Relaxed structures from a DFT study of the etch step (*CH2)SiF2(CH3) + HF(g) → *CH3 + SiF3(CH3)(g) (HF breaking the last Si-C back bond) on α-cristobalite SiO2(101) with 4.9 single silanols per nm²

They can include metastable forms, forms that only their symmetry keeps from distorting, and reference structures, such as a clean host or a free molecule. Many lattices were held, and may come from another functional. Learned potentials proposed many of the starting structures, and made any amorphous part.

A slab (2 C, 3 F, 21 H, 63 O and 33 Si atoms), relaxed in r2SCAN+rVV10 with the first 40 atoms held:
122
Lattice="12.8567 0 0 -2.0524 12.6918 0 0 0 25" pbc="T T F"
H 7.08 2.814 6
H 3.353 5.987 6
H -0.375 9.16 6
H 8.755 12.333 6
H 1.73 0.184 6.474
H 10.859 3.357 6.474
H 7.132 6.53 6.474
H 3.405 9.703 6.474
O 5.86 1.102 7.332
O 2.133 4.275 7.332
O 11.262 7.448 7.332
O 7.535 10.621 7.332
Si 6.589 2.542 7.355
Si 2.862 5.715 7.355
Si -0.866 8.888 7.355
Si 8.264 12.061 7.355
Si 2.254 0.295 7.843
O 9.267 0.518 7.774
Si 11.383 3.467 7.843
O 5.539 3.691 7.774
Si 7.656 6.64 7.843
O 1.812 6.864 7.774
Si 3.929 9.813 7.843
O 10.941 10.037 7.774
O 0 2.816 7.898
O 9.129 5.989 7.898
O 5.402 9.162 7.898
O 1.675 12.335 7.898
Si 5.232 0.017 8.345
O 2.383 1.84 8.29
Si 1.505 3.19 8.345
O 11.512 5.013 8.29
Si 10.634 6.363 8.345
O 7.785 8.186 8.29
Si 6.907 9.536 8.345
O 4.058 11.358 8.29
O 7.806 2.577 8.414
O 4.078 5.75 8.414
O 0.351 8.923 8.414
O 9.481 12.096 8.414
Si 9.109 1.722 8.842
Si 10.775 11.237 8.85
O 10.409 2.677 8.868
Si 5.379 4.892 8.854
O 6.68 5.849 8.865
Si 1.65 8.064 8.857
O 2.953 9.022 8.866
O -0.771 12.187 8.868
O 5.234 0.623 9.846
O 1.545 3.851 9.813
O 10.669 7.016 9.818
O 6.92 10.177 9.827
O 8.931 1.136 10.341
O 5.213 4.298 10.349
O 10.519 10.667 10.336
O 1.461 7.488 10.355
O 0.192 2.116 11.217
O 9.212 5.352 11.216
Si 4.648 0.409 11.334
Si 0.904 3.57 11.26
Si 10.007 6.763 11.26
O 5.493 8.535 11.291
Si 6.293 9.94 11.292
O 1.845 11.675 11.426
O -0.163 4.731 11.609
O 8.99 7.963 11.61
O 3.633 1.612 11.698
O 5.3 11.166 11.656
Si 9.498 1.382 11.831
Si 11.088 10.823 11.843
Si 5.714 4.527 11.875
Si 1.953 7.662 11.892
O -0.304 10.157 11.909
O 10.957 0.754 12.071
O 7.183 3.899 12.128
O 3.433 7.05 12.092
O 9.593 2.943 12.205
O 5.838 6.096 12.218
O 2.059 9.216 12.316
O -1.601 12.378 12.254
O 5.867 0.482 12.409
Si 12.513 1.085 12.357
O 2.075 3.633 12.371
Si 8.728 4.301 12.355
O 11.173 6.757 12.381
Si 4.967 7.449 12.385
O 7.477 9.972 12.393
Si 1.175 10.568 12.411
Si -0.377 5.873 12.743
Si 3.386 2.787 12.792
O 0.914 6.841 12.827
Si 8.779 9.086 12.761
O 10.073 10.052 12.84
Si 5.127 12.298 12.802
O 8.489 0.6 12.851
O 4.678 3.76 12.853
O -0.141 1.781 13.812
O 8.96 4.951 13.829
O 5.123 8.057 13.879
O 1.039 11.104 13.925
H 0.74 1.702 14.206
O 2.998 2.18 14.246
H 9.873 4.925 14.155
O -0.758 5.165 14.161
H 6.023 8.143 14.222
O 8.41 8.382 14.179
H 9.356 0.438 14.345
H -0.348 4.315 14.36
H 8.816 7.532 14.384
H 1.701 11.641 14.371
H 4.257 10.763 14.484
C 4.927 11.634 14.504
H 6.708 2.346 14.61
H 3.606 1.583 14.699
H 5.896 11.277 14.874
F 9.721 0.358 15.208
F 4.694 0.213 15.382
C 6.874 1.917 15.604
Si 6.3 0.18 15.689
H 7.94 1.987 15.835
H 6.325 2.523 16.33
F 4.334 12.32 17.172

A slab (2 C, 3 F, 21 H, 63 O and 33 Si atoms), relaxed in r2SCAN+rVV10 with the first 40 atoms held:
122
Lattice="12.8567 0 0 -2.0524 12.6918 0 0 0 25" pbc="T T F"
H 7.08 2.814 6
H 3.353 5.987 6
H -0.375 9.16 6
H 8.755 12.333 6
H 1.73 0.184 6.474
H 10.859 3.357 6.474
H 7.132 6.53 6.474
H 3.405 9.703 6.474
O 5.86 1.102 7.332
O 2.133 4.275 7.332
O 11.262 7.448 7.332
O 7.535 10.621 7.332
Si 6.589 2.542 7.355
Si 2.862 5.715 7.355
Si -0.866 8.888 7.355
Si 8.264 12.061 7.355
Si 2.254 0.295 7.843
O 9.267 0.518 7.774
Si 11.383 3.467 7.843
O 5.539 3.691 7.774
Si 7.656 6.64 7.843
O 1.812 6.864 7.774
Si 3.929 9.813 7.843
O 10.941 10.037 7.774
O 0 2.816 7.898
O 9.129 5.989 7.898
O 5.402 9.162 7.898
O 1.675 12.335 7.898
Si 5.232 0.017 8.345
O 2.383 1.84 8.29
Si 1.505 3.19 8.345
O 11.512 5.013 8.29
Si 10.634 6.363 8.345
O 7.785 8.186 8.29
Si 6.907 9.536 8.345
O 4.058 11.358 8.29
O 7.806 2.577 8.414
O 4.078 5.75 8.414
O 0.351 8.923 8.414
O 9.481 12.096 8.414
Si 9.109 1.721 8.85
Si 10.776 11.238 8.849
O 10.409 2.679 8.864
Si 5.379 4.892 8.85
O 6.68 5.849 8.866
Si 1.65 8.065 8.855
O 2.953 9.02 8.867
O -0.772 12.188 8.868
O 5.25 0.624 9.845
O 1.534 3.843 9.817
O 10.668 7.017 9.818
O 6.911 10.17 9.83
O 8.944 1.149 10.35
O 5.2 4.294 10.342
O 10.534 10.662 10.338
O 1.446 7.496 10.355
O 0.128 2.137 11.227
O 9.183 5.366 11.209
Si 4.619 0.405 11.315
Si 0.872 3.575 11.258
Si 9.986 6.772 11.252
O 5.45 8.555 11.298
Si 6.255 9.962 11.288
O 1.76 11.69 11.328
O 3.607 1.627 11.635
O -0.174 4.759 11.596
O 8.975 7.981 11.587
O 5.274 11.194 11.633
Si 9.435 1.39 11.875
Si 5.684 4.535 11.868
Si 1.925 7.675 11.893
Si 11.053 10.843 11.859
O -0.339 10.181 12.006
O 10.901 0.767 12.137
O 7.153 3.921 12.141
O 3.398 7.061 12.108
O 9.564 2.964 12.224
O 5.8 6.106 12.204
O 2.024 9.232 12.319
O -1.647 12.402 12.257
O 5.775 0.433 12.445
Si 12.457 1.106 12.372
O 2.038 3.624 12.377
Si 8.7 4.319 12.354
O 11.142 6.765 12.385
Si 4.936 7.462 12.386
O 7.438 9.969 12.395
Si 1.176 10.606 12.375
Si -0.402 5.887 12.738
Si 8.744 9.089 12.749
O 8.372 0.663 12.841
Si 3.359 2.77 12.756
O 4.636 3.766 12.838
O 0.877 6.871 12.835
O 10.026 10.074 12.845
Si 5.079 12.297 12.824
O -0.151 1.792 13.83
O 8.936 5.001 13.82
O 1.303 11.316 13.834
O 5.094 8.042 13.89
H 9.854 4.979 14.133
H 0.762 1.768 14.155
O 2.984 2.118 14.195
O -0.774 5.165 14.153
H 5.994 8.171 14.217
O 8.399 8.355 14.16
H -0.388 4.298 14.325
H 8.728 7.457 14.287
H 4.101 10.823 14.517
C 4.966 11.489 14.465
H 3.528 1.407 14.559
H 1.089 10.801 14.615
H 5.866 10.891 14.637
H 7.296 2.206 14.918
H 6.014 3.423 14.87
H 4.89 12.213 15.278
C 6.665 2.852 15.537
F 4.745 0.82 15.954
H 7.314 3.553 16.066
Si 5.676 1.874 16.707
F 4.712 2.757 17.586
F 6.564 1.018 17.689

A slab (2 C, 3 F, 21 H, 63 O and 33 Si atoms), relaxed in r2SCAN+rVV10 with the first 40 atoms held:
122
Lattice="12.8567 0 0 -2.0524 12.6918 0 0 0 25" pbc="T T F"
H 7.08 2.814 6
H 3.353 5.987 6
H -0.375 9.16 6
H 8.755 12.333 6
H 1.73 0.184 6.474
H 10.859 3.357 6.474
H 7.132 6.53 6.474
H 3.405 9.703 6.474
O 5.86 1.102 7.332
O 2.133 4.275 7.332
O 11.262 7.448 7.332
O 7.535 10.621 7.332
Si 6.589 2.542 7.355
Si 2.862 5.715 7.355
Si -0.866 8.888 7.355
Si 8.264 12.061 7.355
Si 2.254 0.295 7.843
O 9.267 0.518 7.774
Si 11.383 3.467 7.843
O 5.539 3.691 7.774
Si 7.656 6.64 7.843
O 1.812 6.864 7.774
Si 3.929 9.813 7.843
O 10.941 10.037 7.774
O 0 2.816 7.898
O 9.129 5.989 7.898
O 5.402 9.162 7.898
O 1.675 12.335 7.898
Si 5.232 0.017 8.345
O 2.383 1.84 8.29
Si 1.505 3.19 8.345
O 11.512 5.013 8.29
Si 10.634 6.363 8.345
O 7.785 8.186 8.29
Si 6.907 9.536 8.345
O 4.058 11.358 8.29
O 7.806 2.577 8.414
O 4.078 5.75 8.414
O 0.351 8.923 8.414
O 9.481 12.096 8.414
Si 9.111 1.722 8.845
Si 1.648 8.062 8.848
O 10.408 2.681 8.863
Si 5.379 4.892 8.853
O 6.679 5.852 8.865
O 2.954 9.018 8.869
Si 10.779 11.237 8.853
O -0.773 12.19 8.866
O 5.239 0.628 9.841
O 1.542 3.848 9.815
O 10.672 7.02 9.815
O 6.887 10.173 9.835
O 8.955 1.139 10.339
O 1.439 7.442 10.325
O 10.556 10.661 10.344
O 5.21 4.315 10.356
O 0.173 2.129 11.231
O 9.194 5.363 11.202
Si 4.614 0.421 11.317
Si 0.897 3.577 11.263
Si 9.996 6.769 11.251
O 5.477 8.541 11.325
Si 6.268 9.96 11.309
O 1.755 11.711 11.358
O 3.612 1.647 11.643
O -0.163 4.75 11.602
O 8.983 7.974 11.593
O 5.265 11.157 11.714
Si 9.476 1.388 11.852
Si 5.705 4.521 11.886
Si 1.93 7.647 11.851
Si 11.095 10.833 11.864
O -0.298 10.178 12.008
O 10.94 0.763 12.105
O 7.178 3.911 12.136
O 3.404 7.014 12.067
O 9.596 2.96 12.201
O 2.085 9.211 12.197
Si 8.726 4.311 12.348
O 5.823 6.095 12.252
O -1.613 12.392 12.263
O 5.805 0.47 12.411
Si 12.494 1.097 12.369
O 2.064 3.645 12.38
O 11.153 6.759 12.382
Si 4.928 7.428 12.359
O 7.464 9.972 12.397
Si 1.227 10.571 12.383
Si -0.389 5.884 12.739
O 8.423 0.646 12.815
Si 3.372 2.779 12.78
O 0.89 6.873 12.82
Si 8.769 9.088 12.752
O 10.058 10.06 12.843
Si 5.093 12.337 12.829
O 4.665 3.757 12.858
O -0.138 1.782 13.83
O 8.961 4.986 13.814
O 5.01 8.031 13.891
O 1.409 11.12 13.893
H 9.873 4.957 14.141
H 0.765 1.733 14.182
O 2.984 2.131 14.212
O -0.757 5.174 14.159
O 8.4 8.364 14.163
H -0.349 4.321 14.348
H 8.773 7.49 14.328
H 5.895 8.175 14.256
H 6.981 2.498 14.536
H 1.788 10.486 14.518
C 4.934 11.764 14.566
H 3.602 1.537 14.664
H 3.745 8.656 14.692
H 4.195 10.961 14.659
H 5.905 11.368 14.891
F 2.997 9.057 15.132
H 8.371 1.986 15.498
C 7.28 2.061 15.494
F 4.9 0.619 15.604
Si 6.494 0.419 15.729
H 6.979 2.747 16.29
F 4.664 12.614 17.222

A slab (2 C, 3 F, 21 H, 63 O and 33 Si atoms), relaxed in r2SCAN+rVV10 with the first 40 atoms held:
122
Lattice="12.8567 0 0 -2.0524 12.6918 0 0 0 25" pbc="T T F"
H 7.08 2.814 6
H 3.353 5.987 6
H -0.375 9.16 6
H 8.755 12.333 6
H 1.73 0.184 6.474
H 10.859 3.357 6.474
H 7.132 6.53 6.474
H 3.405 9.703 6.474
O 5.86 1.102 7.332
O 2.133 4.275 7.332
O 11.262 7.448 7.332
O 7.535 10.621 7.332
Si 6.589 2.542 7.355
Si 2.862 5.715 7.355
Si -0.866 8.888 7.355
Si 8.264 12.061 7.355
Si 2.254 0.295 7.843
O 9.267 0.518 7.774
Si 11.383 3.467 7.843
O 5.539 3.691 7.774
Si 7.656 6.64 7.843
O 1.812 6.864 7.774
Si 3.929 9.813 7.843
O 10.941 10.037 7.774
O 0 2.816 7.898
O 9.129 5.989 7.898
O 5.402 9.162 7.898
O 1.675 12.335 7.898
Si 5.232 0.017 8.345
O 2.383 1.84 8.29
Si 1.505 3.19 8.345
O 11.512 5.013 8.29
Si 10.634 6.363 8.345
O 7.785 8.186 8.29
Si 6.907 9.536 8.345
O 4.058 11.358 8.29
O 7.806 2.577 8.414
O 4.078 5.75 8.414
O 0.351 8.923 8.414
O 9.481 12.096 8.414
Si 9.11 1.722 8.85
Si 1.648 8.062 8.847
O 10.409 2.68 8.863
Si 5.379 4.893 8.851
O 6.678 5.852 8.865
O 2.953 9.018 8.869
Si 10.779 11.237 8.854
O -0.772 12.19 8.866
O 5.226 0.622 9.843
O 1.536 3.85 9.814
O 10.672 7.028 9.812
O 6.902 10.17 9.833
O 1.438 7.442 10.324
O 10.567 10.663 10.349
O 8.951 1.155 10.352
O 5.203 4.315 10.35
O 0.146 2.15 11.233
O 9.176 5.389 11.194
Si 9.987 6.788 11.245
Si 4.601 0.449 11.322
Si 0.879 3.593 11.26
O 5.432 8.593 11.333
Si 6.258 9.992 11.299
O 1.723 11.75 11.403
O 3.617 1.693 11.63
O -0.175 4.774 11.589
O 8.977 8.002 11.576
O 5.288 11.228 11.653
Si 9.458 1.419 11.87
Si 5.696 4.549 11.876
Si 1.917 7.659 11.852
Si 11.079 10.851 11.877
O 10.918 0.788 12.131
O 7.165 3.936 12.13
O 3.39 7.031 12.085
O -0.315 10.202 12.063
O 9.586 2.994 12.202
O 5.823 6.132 12.206
O 2.071 9.228 12.182
Si 8.71 4.341 12.345
O -1.638 12.413 12.264
O 5.794 0.493 12.411
Si 12.475 1.12 12.378
O 2.039 3.661 12.383
O 11.139 6.777 12.381
Si 4.916 7.451 12.351
O 7.44 9.983 12.404
Si 1.218 10.586 12.408
Si -0.405 5.9 12.735
Si 8.75 9.1 12.747
O 8.398 0.694 12.843
Si 3.366 2.819 12.773
O 0.872 6.894 12.821
O 10.031 10.082 12.848
Si 5.086 12.367 12.809
O 4.641 3.816 12.854
O -0.137 1.806 13.835
O 8.94 5.037 13.802
O 5.02 8.021 13.897
O 1.45 11.079 13.936
O 8.382 8.354 14.148
H 0.769 1.757 14.177
O 2.993 2.155 14.204
H 9.836 4.961 14.162
O -0.763 5.184 14.153
H 5.914 8.158 14.245
H -0.363 4.324 14.332
H 8.738 7.466 14.284
H 4.161 10.802 14.384
H 1.791 10.384 14.518
C 4.9 11.608 14.471
H 3.668 1.631 14.659
H 3.759 8.583 14.72
H 5.855 11.14 14.746
F 2.999 8.961 15.167
F 5.211 0.93 15.405
Si 4.361 12.662 15.877
F 7.588 0.968 16.269
H 2.974 11.073 17.113
C 3.792 11.752 17.365
H 4.601 11.15 17.788
H 3.444 12.445 18.135

A slab (2 C, 3 F, 21 H, 63 O and 33 Si atoms), relaxed in r2SCAN+rVV10 with the first 40 atoms held:
122
Lattice="12.8567 0 0 -2.0524 12.6918 0 0 0 25" pbc="T T F"
H 7.08 2.814 6
H 3.353 5.987 6
H -0.375 9.16 6
H 8.755 12.333 6
H 1.73 0.184 6.474
H 10.859 3.357 6.474
H 7.132 6.53 6.474
H 3.405 9.703 6.474
O 5.86 1.102 7.332
O 2.133 4.275 7.332
O 11.262 7.448 7.332
O 7.535 10.621 7.332
Si 6.589 2.542 7.355
Si 2.862 5.715 7.355
Si -0.866 8.888 7.355
Si 8.264 12.061 7.355
Si 2.254 0.295 7.843
O 9.267 0.518 7.774
Si 11.383 3.467 7.843
O 5.539 3.691 7.774
Si 7.656 6.64 7.843
O 1.812 6.864 7.774
Si 3.929 9.813 7.843
O 10.941 10.037 7.774
O 0 2.816 7.898
O 9.129 5.989 7.898
O 5.402 9.162 7.898
O 1.675 12.335 7.898
Si 5.232 0.017 8.345
O 2.383 1.84 8.29
Si 1.505 3.19 8.345
O 11.512 5.013 8.29
Si 10.634 6.363 8.345
O 7.785 8.186 8.29
Si 6.907 9.536 8.345
O 4.058 11.358 8.29
O 7.806 2.577 8.414
O 4.078 5.75 8.414
O 0.351 8.923 8.414
O 9.481 12.096 8.414
Si 9.11 1.723 8.845
Si 1.648 8.063 8.848
O 10.409 2.681 8.863
Si 5.379 4.892 8.853
O 6.679 5.851 8.865
O 2.954 9.017 8.869
Si 10.779 11.237 8.854
O -0.773 12.191 8.866
O 5.253 0.62 9.844
O 1.536 3.843 9.818
O 10.667 7.022 9.815
O 6.891 10.165 9.836
O 8.95 1.147 10.341
O 1.432 7.447 10.325
O 10.566 10.664 10.349
O 5.197 4.318 10.353
O 0.136 2.142 11.231
O 9.173 5.377 11.199
Si 9.983 6.777 11.249
Si 4.611 0.415 11.311
Si 0.877 3.582 11.262
O 5.45 8.557 11.332
Si 6.254 9.97 11.305
O 1.729 11.718 11.345
O 3.611 1.652 11.611
O -0.171 4.764 11.598
O 8.975 7.991 11.586
O 5.265 11.186 11.678
Si 9.446 1.407 11.859
Si 5.689 4.529 11.884
Si 1.913 7.655 11.854
Si 11.078 10.848 11.876
O 10.906 0.772 12.128
O 7.16 3.92 12.125
O 3.387 7.024 12.072
O -0.314 10.202 12.059
O 9.579 2.979 12.201
O 5.807 6.104 12.247
O 2.067 9.222 12.196
Si 8.704 4.327 12.349
O -1.642 12.41 12.267
O 5.77 0.448 12.438
Si 12.462 1.113 12.374
O 2.041 3.632 12.385
O 11.139 6.767 12.382
Si 4.911 7.436 12.362
O 7.44 9.975 12.406
Si 1.222 10.587 12.39
Si -0.405 5.892 12.74
O 8.38 0.672 12.812
Si 3.363 2.774 12.752
O 4.636 3.769 12.848
O 0.872 6.885 12.822
Si 8.751 9.094 12.752
O 10.031 10.079 12.846
Si 5.074 12.33 12.834
O -0.165 1.8 13.834
O 8.932 5.02 13.806
O 4.998 8.026 13.9
O 1.453 11.144 13.896
H 0.74 1.757 14.177
O 2.987 2.075 14.175
H 9.825 4.942 14.173
O -0.764 5.178 14.158
O 8.395 8.357 14.16
H -0.373 4.315 14.338
H 8.758 7.475 14.306
H 5.881 8.087 14.29
H 8.25 12.156 14.408
H 3.51 1.322 14.466
H 1.868 10.498 14.491
H 5.115 10.547 14.492
C 4.971 11.633 14.534
H 3.703 8.668 14.702
H 3.963 11.788 14.935
F 2.943 9.058 15.125
C 7.953 11.895 15.427
H 8.121 10.823 15.568
Si 6.194 12.322 15.741
F 8.057 1.212 15.8
H 8.607 12.431 16.121
F 5.791 11.799 17.192

A slab (2 C, 3 F, 21 H, 63 O and 33 Si atoms), relaxed in r2SCAN+rVV10 with the first 40 atoms held:
122
Lattice="12.8567 0 0 -2.0524 12.6918 0 0 0 25" pbc="T T F"
H 7.08 2.814 6
H 3.353 5.987 6
H -0.375 9.16 6
H 8.755 12.333 6
H 1.73 0.184 6.474
H 10.859 3.357 6.474
H 7.132 6.53 6.474
H 3.405 9.703 6.474
O 5.86 1.102 7.332
O 2.133 4.275 7.332
O 11.262 7.448 7.332
O 7.535 10.621 7.332
Si 6.589 2.542 7.355
Si 2.862 5.715 7.355
Si -0.866 8.888 7.355
Si 8.264 12.061 7.355
Si 2.254 0.295 7.843
O 9.267 0.518 7.774
Si 11.383 3.467 7.843
O 5.539 3.691 7.774
Si 7.656 6.64 7.843
O 1.812 6.864 7.774
Si 3.929 9.813 7.843
O 10.941 10.037 7.774
O 0 2.816 7.898
O 9.129 5.989 7.898
O 5.402 9.162 7.898
O 1.675 12.335 7.898
Si 5.232 0.017 8.345
O 2.383 1.84 8.29
Si 1.505 3.19 8.345
O 11.512 5.013 8.29
Si 10.634 6.363 8.345
O 7.785 8.186 8.29
Si 6.907 9.536 8.345
O 4.058 11.358 8.29
O 7.806 2.577 8.414
O 4.078 5.75 8.414
O 0.351 8.923 8.414
O 9.481 12.096 8.414
Si 9.108 1.72 8.84
Si 10.776 11.237 8.85
O 10.408 2.677 8.866
Si 5.378 4.891 8.852
O 6.68 5.847 8.865
Si 1.653 8.067 8.85
O 2.953 9.025 8.865
O -0.774 12.19 8.868
O 5.247 0.636 9.842
O 1.518 3.838 9.822
O 10.675 6.986 9.833
O 6.925 10.181 9.826
O 8.929 1.102 10.318
O 5.187 4.296 10.343
O 1.482 7.486 10.346
O 10.536 10.664 10.339
Si 4.625 0.411 11.313
O 0.162 2.161 11.302
Si 0.898 3.607 11.29
O 9.191 5.373 11.28
Si 10.026 6.756 11.289
O 5.542 8.506 11.277
Si 6.304 9.932 11.293
O 1.774 11.7 11.34
O 9.033 7.986 11.614
O 3.627 1.628 11.678
O -0.135 4.79 11.651
O 5.285 11.128 11.672
Si 9.462 1.347 11.823
Si 11.098 10.829 11.847
Si 5.729 4.5 11.857
Si 2.003 7.705 11.865
O -0.302 10.15 11.946
O 10.924 0.695 12.048
O 7.189 3.843 12.05
O 9.615 2.917 12.142
O 3.468 7.068 12.082
O 5.865 6.066 12.217
O 2.115 9.269 12.249
O -1.59 12.395 12.235
Si 12.46 1.06 12.346
O 5.802 0.408 12.431
O 2.092 3.657 12.377
Si 8.727 4.25 12.354
O 11.187 6.749 12.416
Si 5.012 7.431 12.376
O 7.486 9.969 12.397
Si 1.192 10.592 12.373
O 8.417 0.621 12.811
Si 3.394 2.791 12.784
Si -0.318 5.944 12.785
O 0.957 6.936 12.826
Si 8.797 9.098 12.765
Si 5.112 12.282 12.801
O 4.699 3.745 12.856
O 10.075 10.087 12.856
O 12.563 1.676 13.871
O 8.944 4.821 13.854
O 5.174 8.037 13.871
O 1.114 11.143 13.888
H 0.598 1.811 14.224
O 2.988 2.181 14.234
H 6.075 8.109 14.215
O 8.441 8.391 14.186
O -0.529 5.291 14.254
H 1.797 11.677 14.304
H 9.552 4.296 14.401
H 8.917 7.587 14.422
H 6.742 2.352 14.547
C 4.961 11.637 14.52
H 11.316 2.439 14.629
H 4.321 10.745 14.55
H 3.596 1.589 14.695
H 0.232 5.269 14.838
H 5.959 11.322 14.852
F 10.535 2.785 15.054
F 4.754 0.275 15.405
C 7.011 1.923 15.517
H 8.103 1.938 15.592
Si 6.362 0.218 15.676
H 6.605 2.567 16.302
F 4.417 12.406 17.178
